Relaxed surfaces of SrB2Li (P4/mmm)

Miller indices refer to the conventional cell with roughly a = 4.2 Å, c = 26.5 Å. A slab's termination, or an adsorbate's site, needn't be the most stable one. Unless it was free, the lattice is the bulk crystal's, which may come from another functional.

A (001) slab (24 B, 12 Li and 12 Sr atoms, net moment 0.2 μB), relaxed in r2SCAN+rVV10 with the first 38 atoms held:
48
Lattice="4.1721 0 0 0 8.3443 0 0 0 40.7944" pbc="T T F"
Li 2.086 0 14.005
Li 0 2.086 14.005
Li 2.086 4.172 14.005
Li 0 6.258 14.005
Li 0 0 16.222
Li 0 4.172 16.222
Sr 2.086 2.086 18.031
Sr 2.086 6.258 18.031
B 0 0 18.634
B 0 4.172 18.634
B 1.236 0 19.919
B 2.936 0 19.919
B 0 1.236 19.919
B 0 2.936 19.919
B 1.236 4.172 19.919
B 2.936 4.172 19.919
B 0 5.408 19.919
B 0 7.108 19.919
B 0 0 21.168
B 0 4.172 21.168
Sr 2.086 2.086 22.019
Sr 2.086 6.258 22.019
B 0 0 22.871
B 0 4.172 22.871
B 1.236 0 24.12
B 2.936 0 24.12
B 0 1.236 24.12
B 0 2.936 24.12
B 1.236 4.172 24.12
B 2.936 4.172 24.12
B 0 5.408 24.12
B 0 7.108 24.12
B 0 0 25.404
B 0 4.172 25.404
Sr 2.086 2.086 26.007
Sr 2.086 6.258 26.007
Li 0 0 27.816
Li 0 4.172 27.816
Sr 2.086 2.095 7.885
Sr 2.086 6.25 7.885
Sr 0 0 11.003
Sr 0 4.172 10.979
Li 2.086 6.166 29.543
Li 2.086 2.016 29.937
Li 0 4.339 30.707
Li 0 7.978 30.708
Sr 2.086 6.138 33.177
Sr 0 1.979 33.327

A (001) slab (12 B, 6 Li and 6 Sr atoms, net moment 0.3 μB), relaxed in r2SCAN+rVV10 with the first 18 atoms held:
24
Lattice="4.1721 0 0 0 4.1721 0 0 0 40.9772" pbc="T T F"
B 0 0 12.329
B 1.236 0 13.613
B 2.936 0 13.613
B 0 1.236 13.613
B 0 2.936 13.613
B 0 0 14.863
Sr 2.086 2.086 15.714
B 0 0 16.565
B 1.236 0 17.814
B 2.936 0 17.814
B 0 1.236 17.814
B 0 2.936 17.814
B 0 0 19.099
Sr 2.086 2.086 19.702
Li 0 0 21.511
Li 2.086 0 23.728
Li 0 2.086 23.728
Sr 0 0 26.789
Li 2.086 0 7.826
Li 0 2.086 7.826
Li 0 0 9.937
Sr 2.086 2.086 11.72
Sr 2.086 2.086 30.002
Sr 0 0 33.095
